Relaxed crystal structures

Ca2IrSi (R3m), relaxed in r2SCAN+rVV10:
{"group": "R3m", "cell": {"a": 4.072, "c": 22.945}, "sites": [["Ca", "3a", 0, 0, 0], ["Ca", "3a", 0, 0, 0.1734], ["Ir", "3a", 0, 0, 0.4198], ["Si", "3a", 0, 0, 0.7534]]}

Os2TiSi (Fm-3m), relaxed in r2SCAN+rVV10:
{"group": "Fm-3m", "cell": {"a": 5.99}, "sites": [["Os", "8c", 0.25, 0.25, 0.25], ["Ti", "4a", 0, 0, 0], ["Si", "4b", 0.5, 0.5, 0.5]]}

MgRh2Si (Fm-3m), relaxed in r2SCAN+rVV10:
{"group": "Fm-3m", "cell": {"a": 5.936}, "sites": [["Rh", "8c", 0.25, 0.25, 0.25], ["Mg", "4a", 0, 0, 0], ["Si", "4b", 0.5, 0.5, 0.5]]}

Mn2WSi (Fm-3m), relaxed in r2SCAN+rVV10:
{"group": "Fm-3m", "cell": {"a": 5.738}, "sites": [["Mn", "8c", 0.25, 0.25, 0.25], ["W", "4a", 0, 0, 0], ["Si", "4b", 0.5, 0.5, 0.5]]}

Sc2OsSi (F-43m), relaxed in r2SCAN+rVV10:
{"group": "F-43m", "cell": {"a": 6.328}, "sites": [["Si", "4a", 0, 0, 0], ["Sc", "4b", 0.5, 0.5, 0.5], ["Os", "4c", 0.25, 0.25, 0.25], ["Sc", "4d", 0.75, 0.75, 0.75]]}
